Relaxed structures from a DFT study of these cases:
- O in place of one Cu atom in the top plane of the Cu(100) surface
- O in place of one Cu atom 1.8 Å below the Cu(100) surface
- O in place of one Cu atom 3.6 Å below the Cu(100) surface
- O in place of one Cu atom 5.4 Å below the Cu(100) surface

They can include metastable forms, forms that only their symmetry keeps from distorting, and reference structures, such as a clean host or a free molecule. Many lattices were held, and may come from another functional. Learned potentials proposed many of the starting structures, and made any amorphous part.

A slab (62 Cu and 1 O atoms), relaxed in rev-vdW-DF2 with the first 18 atoms held:
63
Lattice="7.6515 0 0 0 7.6515 0 0 0 24.3" pbc="T T F"
Cu 1.275 1.275 5.5
Cu 3.826 1.275 5.5
Cu 6.376 1.275 5.5
Cu 1.275 3.826 5.5
Cu 3.826 3.826 5.5
Cu 6.376 3.826 5.5
Cu 1.275 6.376 5.5
Cu 3.826 6.376 5.5
Cu 6.376 6.376 5.5
Cu 0 0 7.303
Cu 2.55 0 7.303
Cu 5.101 0 7.303
Cu 0 2.55 7.303
Cu 2.55 2.55 7.303
Cu 5.101 2.55 7.303
Cu 0 5.101 7.303
Cu 2.55 5.101 7.303
Cu 5.101 5.101 7.303
Cu 1.273 1.273 9.113
Cu 3.824 1.273 9.107
Cu 6.376 1.274 9.109
Cu 1.273 3.823 9.107
Cu 3.825 3.825 9.108
Cu 6.375 3.824 9.112
Cu 1.274 6.376 9.109
Cu 3.824 6.375 9.112
Cu 6.377 6.377 9.107
Cu 0 0 10.917
Cu 2.544 2.544 10.907
Cu 5.095 2.544 10.914
Cu 7.649 2.545 10.922
Cu 2.544 5.095 10.914
Cu 5.101 5.101 10.913
Cu 7.65 5.101 10.912
Cu 2.545 7.649 10.922
Cu 5.101 7.65 10.912
Cu 1.269 1.269 12.743
Cu 3.818 1.265 12.717
Cu 6.367 1.275 12.725
Cu 1.265 3.818 12.717
Cu 3.815 3.815 12.711
Cu 6.369 3.823 12.717
Cu 1.275 6.367 12.725
Cu 3.823 6.369 12.717
Cu 6.38 6.38 12.72
Cu 2.538 2.538 14.513
Cu 5.078 2.558 14.527
Cu 7.607 2.567 14.538
Cu 2.558 5.078 14.527
Cu 5.103 5.103 14.479
Cu 7.627 5.122 14.524
Cu 2.567 7.607 14.538
Cu 5.122 7.627 14.524
Cu 7.636 7.636 14.542
Cu 3.807 1.213 16.243
Cu 6.365 1.307 16.243
Cu 1.213 3.806 16.243
Cu 1.307 6.365 16.243
Cu 1.274 1.274 16.254
Cu 6.362 3.913 16.342
Cu 3.913 6.362 16.342
Cu 3.702 3.702 16.359
O 4.938 4.939 17.081

A slab (62 Cu and 1 O atoms), relaxed in rev-vdW-DF2 with the first 18 atoms held:
63
Lattice="7.6515 0 0 0 7.6515 0 0 0 24.3" pbc="T T F"
Cu 1.275 1.275 5.5
Cu 3.826 1.275 5.5
Cu 6.376 1.275 5.5
Cu 1.275 3.826 5.5
Cu 3.826 3.826 5.5
Cu 6.376 3.826 5.5
Cu 1.275 6.376 5.5
Cu 3.826 6.376 5.5
Cu 6.376 6.376 5.5
Cu 0 0 7.303
Cu 2.55 0 7.303
Cu 5.101 0 7.303
Cu 0 2.55 7.303
Cu 2.55 2.55 7.303
Cu 5.101 2.55 7.303
Cu 0 5.101 7.303
Cu 2.55 5.101 7.303
Cu 5.101 5.101 7.303
Cu 1.276 1.276 9.111
Cu 3.826 1.277 9.113
Cu 6.376 1.276 9.111
Cu 1.277 3.826 9.113
Cu 3.826 3.826 9.111
Cu 6.374 3.826 9.113
Cu 1.276 6.376 9.111
Cu 3.826 6.374 9.113
Cu 6.376 6.376 9.111
Cu 0 0 10.93
Cu 2.548 0 10.919
Cu 5.104 0 10.919
Cu 0 2.548 10.919
Cu 2.552 2.552 10.921
Cu 5.1 2.552 10.921
Cu 0 5.104 10.919
Cu 2.552 5.1 10.921
Cu 5.1 5.1 10.921
Cu 1.262 1.262 12.731
Cu 3.826 1.271 12.719
Cu 6.389 1.263 12.731
Cu 1.271 3.826 12.719
Cu 3.826 3.826 12.738
Cu 6.381 3.826 12.719
Cu 1.263 6.389 12.731
Cu 3.826 6.381 12.719
Cu 6.389 6.389 12.731
Cu 2.521 0 14.502
Cu 5.131 0 14.502
Cu 0 2.521 14.502
Cu 2.537 2.537 14.515
Cu 5.114 2.537 14.515
Cu 0 5.13 14.502
Cu 2.537 5.114 14.515
Cu 5.114 5.115 14.515
Cu 3.826 1.277 16.228
Cu 1.277 3.826 16.228
Cu 3.826 3.826 16.247
Cu 6.375 3.826 16.228
Cu 3.826 6.375 16.228
Cu 1.293 1.292 16.283
Cu 6.359 1.293 16.283
Cu 1.293 6.359 16.283
Cu 6.359 6.359 16.283
O 0 0 16.978

A slab (62 Cu and 1 O atoms), relaxed in rev-vdW-DF2 with the first 18 atoms held:
63
Lattice="7.6515 0 0 0 7.6515 0 0 0 24.3" pbc="T T F"
Cu 1.275 1.275 5.5
Cu 3.826 1.275 5.5
Cu 6.376 1.275 5.5
Cu 1.275 3.826 5.5
Cu 3.826 3.826 5.5
Cu 6.376 3.826 5.5
Cu 1.275 6.376 5.5
Cu 3.826 6.376 5.5
Cu 6.376 6.376 5.5
Cu 0 0 7.303
Cu 2.55 0 7.303
Cu 5.101 0 7.303
Cu 0 2.55 7.303
Cu 2.55 2.55 7.303
Cu 5.101 2.55 7.303
Cu 0 5.101 7.303
Cu 2.55 5.101 7.303
Cu 5.101 5.101 7.303
Cu 1.283 1.283 9.111
Cu 3.826 1.274 9.114
Cu 6.37 1.281 9.11
Cu 1.275 3.826 9.114
Cu 3.825 3.825 9.134
Cu 6.377 3.825 9.114
Cu 1.282 6.37 9.11
Cu 3.824 6.377 9.114
Cu 6.369 6.368 9.111
Cu 2.55 0.002 10.928
Cu 0.003 2.55 10.926
Cu 5.106 2.545 10.938
Cu 2.551 2.551 10.939
Cu 2.545 5.106 10.94
Cu 5.099 5.099 10.936
Cu 7.65 5.1 10.926
Cu 5.1 7.648 10.925
Cu 0.001 7.651 10.861
Cu 1.31 1.307 12.742
Cu 6.359 1.294 12.737
Cu 6.34 6.337 12.734
Cu 1.292 6.36 12.745
Cu 3.836 1.277 12.754
Cu 1.276 3.835 12.756
Cu 3.824 3.826 12.752
Cu 6.373 3.814 12.754
Cu 3.815 6.374 12.755
O 7.641 7.649 13.603
Cu 2.568 0.044 14.579
Cu 5.134 2.516 14.568
Cu 0.044 2.554 14.58
Cu 2.584 2.584 14.574
Cu 2.516 5.133 14.571
Cu 5.065 5.065 14.575
Cu 7.604 5.094 14.579
Cu 5.106 7.604 14.58
Cu 6.541 1.115 16.237
Cu 1.117 6.537 16.229
Cu 3.932 1.275 16.313
Cu 6.37 3.725 16.312
Cu 3.821 3.823 16.329
Cu 1.271 3.922 16.311
Cu 3.734 6.373 16.312
Cu 1.385 1.375 16.353
Cu 6.277 6.27 16.359

A slab (62 Cu and 1 O atoms), relaxed in rev-vdW-DF2 with the first 18 atoms held:
63
Lattice="7.6515 0 0 0 7.6515 0 0 0 24.3" pbc="T T F"
Cu 1.275 1.275 5.5
Cu 3.826 1.275 5.5
Cu 6.376 1.275 5.5
Cu 1.275 3.826 5.5
Cu 3.826 3.826 5.5
Cu 6.376 3.826 5.5
Cu 1.275 6.376 5.5
Cu 3.826 6.376 5.5
Cu 6.376 6.376 5.5
Cu 0 0 7.303
Cu 2.55 0 7.303
Cu 5.101 0 7.303
Cu 0 2.55 7.303
Cu 2.55 2.55 7.303
Cu 5.101 2.55 7.303
Cu 0 5.101 7.303
Cu 2.55 5.101 7.303
Cu 5.101 5.101 7.303
Cu 1.279 1.272 9.114
Cu 3.82 1.274 9.115
Cu 6.374 1.271 9.112
Cu 1.279 3.827 9.112
Cu 3.818 3.823 9.113
Cu 6.376 3.825 9.113
Cu 1.278 6.382 9.113
Cu 3.829 6.374 9.111
Cu 6.379 6.382 9.112
Cu 2.551 0.002 10.936
Cu 2.552 2.533 10.929
Cu 5.086 2.548 10.924
Cu 7.626 2.573 10.876
Cu 0.002 5.116 10.922
Cu 2.554 5.103 10.92
Cu 5.1 5.104 10.905
Cu 0.02 7.648 10.926
Cu 5.102 7.648 10.92
Cu 3.829 1.261 12.726
Cu 6.363 1.25 12.731
O 0.663 1.897 12.654
Cu 1.3 3.848 12.73
Cu 3.831 3.819 12.722
Cu 6.339 3.866 12.724
Cu 1.291 6.377 12.725
Cu 3.827 6.376 12.724
Cu 6.385 6.372 12.721
Cu 0.025 2.529 14.538
Cu 2.58 2.537 14.53
Cu 5.102 2.547 14.522
Cu 0.004 5.104 14.524
Cu 2.564 5.103 14.53
Cu 5.105 5.1 14.542
Cu 0.018 7.622 14.534
Cu 2.556 7.649 14.515
Cu 5.105 7.637 14.53
Cu 1.296 1.259 16.264
Cu 3.84 1.267 16.279
Cu 6.384 1.26 16.264
Cu 1.292 3.819 16.265
Cu 3.839 3.822 16.296
Cu 6.396 3.805 16.257
Cu 1.289 6.365 16.282
Cu 3.834 6.371 16.296
Cu 6.382 6.364 16.298

A slab (62 Cu and 1 O atoms), relaxed in rev-vdW-DF2 with the first 18 atoms held:
63
Lattice="7.6515 0 0 0 7.6515 0 0 0 24.3" pbc="T T F"
Cu 1.275 1.275 5.5
Cu 3.826 1.275 5.5
Cu 6.376 1.275 5.5
Cu 1.275 3.826 5.5
Cu 3.826 3.826 5.5
Cu 6.376 3.826 5.5
Cu 1.275 6.376 5.5
Cu 3.826 6.376 5.5
Cu 6.376 6.376 5.5
Cu 0 0 7.303
Cu 2.55 0 7.303
Cu 5.101 0 7.303
Cu 0 2.55 7.303
Cu 2.55 2.55 7.303
Cu 5.101 2.55 7.303
Cu 0 5.101 7.303
Cu 2.55 5.101 7.303
Cu 5.101 5.101 7.303
Cu 1.276 1.276 9.065
Cu 3.829 1.276 9.112
Cu 6.374 1.276 9.111
Cu 1.276 3.829 9.112
Cu 3.824 3.824 9.124
Cu 6.377 3.824 9.123
Cu 1.276 6.374 9.111
Cu 3.824 6.377 9.123
Cu 6.377 6.378 9.123
Cu 5.102 0 10.938
Cu 2.573 2.574 10.929
Cu 5.101 2.551 10.938
Cu 7.628 2.575 10.927
Cu 0 5.102 10.938
Cu 2.551 5.101 10.938
Cu 5.102 5.102 10.933
Cu 2.574 7.628 10.927
Cu 7.627 7.627 10.926
O 1.274 1.273 11.827
Cu 3.83 1.276 12.761
Cu 6.376 1.276 12.76
Cu 1.276 3.83 12.761
Cu 3.828 3.829 12.751
Cu 6.375 3.829 12.751
Cu 1.276 6.377 12.76
Cu 3.829 6.375 12.751
Cu 6.375 6.375 12.751
Cu 0.011 0.011 14.54
Cu 2.544 0.011 14.54
Cu 0.01 2.545 14.539
Cu 2.544 2.545 14.539
Cu 5.104 2.554 14.55
Cu 2.554 5.104 14.55
Cu 5.102 5.103 14.558
Cu 7.65 5.104 14.55
Cu 5.104 7.65 14.55
Cu 1.278 1.279 16.273
Cu 3.829 1.278 16.298
Cu 6.377 1.278 16.297
Cu 1.278 3.83 16.297
Cu 3.823 3.824 16.304
Cu 6.38 3.824 16.305
Cu 1.277 6.377 16.297
Cu 3.823 6.381 16.305
Cu 6.381 6.381 16.304

A slab (62 Cu and 1 O atoms), relaxed in rev-vdW-DF2 with the first 18 atoms held:
63
Lattice="7.6515 0 0 0 7.6515 0 0 0 24.3" pbc="T T F"
Cu 1.275 1.275 5.5
Cu 3.826 1.275 5.5
Cu 6.376 1.275 5.5
Cu 1.275 3.826 5.5
Cu 3.826 3.826 5.5
Cu 6.376 3.826 5.5
Cu 1.275 6.376 5.5
Cu 3.826 6.376 5.5
Cu 6.376 6.376 5.5
Cu 0 0 7.303
Cu 2.55 0 7.303
Cu 5.101 0 7.303
Cu 0 2.55 7.303
Cu 2.55 2.55 7.303
Cu 5.101 2.55 7.303
Cu 0 5.101 7.303
Cu 2.55 5.101 7.303
Cu 5.101 5.101 7.303
Cu 1.282 1.262 9.112
Cu 3.813 1.276 9.115
Cu 6.362 1.29 9.084
Cu 1.273 3.828 9.114
Cu 3.821 3.83 9.107
Cu 6.375 3.839 9.115
Cu 1.271 6.381 9.124
Cu 3.824 6.378 9.114
Cu 6.389 6.369 9.112
O 7.019 0.632 10.922
Cu 2.548 2.544 10.921
Cu 0.019 2.569 10.92
Cu 5.057 2.594 10.921
Cu 0.01 5.111 10.92
Cu 2.547 5.104 10.921
Cu 5.108 5.104 10.921
Cu 2.541 7.642 10.92
Cu 5.082 7.633 10.92
Cu 1.282 1.262 12.728
Cu 3.812 1.275 12.728
Cu 1.272 3.829 12.726
Cu 3.822 3.83 12.734
Cu 6.377 3.84 12.728
Cu 1.271 6.38 12.716
Cu 3.823 6.379 12.726
Cu 6.39 6.37 12.728
Cu 6.364 1.288 12.756
Cu 0.002 2.548 14.538
Cu 5.106 2.546 14.532
Cu 2.542 2.553 14.54
Cu 0.002 5.111 14.539
Cu 2.554 5.098 14.538
Cu 5.099 5.109 14.539
Cu 0.007 7.645 14.546
Cu 5.104 7.65 14.538
Cu 2.541 7.65 14.54
Cu 1.275 1.277 16.302
Cu 3.826 1.275 16.289
Cu 6.375 1.276 16.301
Cu 1.276 3.83 16.294
Cu 3.83 3.822 16.286
Cu 6.377 3.827 16.289
Cu 1.28 6.371 16.308
Cu 3.822 6.376 16.294
Cu 6.374 6.377 16.302

A slab (62 Cu and 1 O atoms), relaxed in rev-vdW-DF2 with the first 18 atoms held:
63
Lattice="7.6515 0 0 0 7.6515 0 0 0 24.3" pbc="T T F"
Cu 1.275 1.275 5.5
Cu 3.826 1.275 5.5
Cu 6.376 1.275 5.5
Cu 1.275 3.826 5.5
Cu 3.826 3.826 5.5
Cu 6.376 3.826 5.5
Cu 1.275 6.376 5.5
Cu 3.826 6.376 5.5
Cu 6.376 6.376 5.5
Cu 0 0 7.303
Cu 2.55 0 7.303
Cu 5.101 0 7.303
Cu 0 2.55 7.303
Cu 2.55 2.55 7.303
Cu 5.101 2.55 7.303
Cu 0 5.101 7.303
Cu 2.55 5.101 7.303
Cu 5.101 5.101 7.303
Cu 1.266 1.266 9.112
Cu 3.826 1.272 9.111
Cu 6.386 1.266 9.112
Cu 1.272 3.826 9.111
Cu 3.826 3.826 9.107
Cu 6.38 3.826 9.111
Cu 1.266 6.386 9.112
Cu 3.826 6.38 9.111
Cu 6.386 6.386 9.112
Cu 2.544 0 10.898
Cu 5.109 0 10.898
Cu 0 2.543 10.898
Cu 2.551 2.552 10.905
Cu 5.1 2.552 10.905
Cu 0 5.108 10.898
Cu 2.552 5.1 10.905
Cu 5.1 5.1 10.905
O 7.651 0 11.853
Cu 1.299 1.299 12.734
Cu 3.826 1.272 12.714
Cu 6.352 1.3 12.735
Cu 1.272 3.826 12.714
Cu 3.826 3.826 12.714
Cu 6.379 3.826 12.715
Cu 1.3 6.352 12.734
Cu 3.826 6.379 12.714
Cu 6.352 6.352 12.735
Cu 2.553 0 14.544
Cu 5.098 0 14.544
Cu 2.546 2.546 14.525
Cu 5.105 2.546 14.525
Cu 0 2.554 14.544
Cu 0 5.098 14.544
Cu 2.546 5.106 14.525
Cu 5.105 5.106 14.525
Cu 0 0 14.611
Cu 1.287 1.288 16.298
Cu 3.825 1.278 16.297
Cu 6.364 1.288 16.299
Cu 1.278 3.826 16.297
Cu 3.825 3.826 16.251
Cu 6.373 3.826 16.297
Cu 1.287 6.364 16.298
Cu 3.825 6.373 16.297
Cu 6.364 6.364 16.299
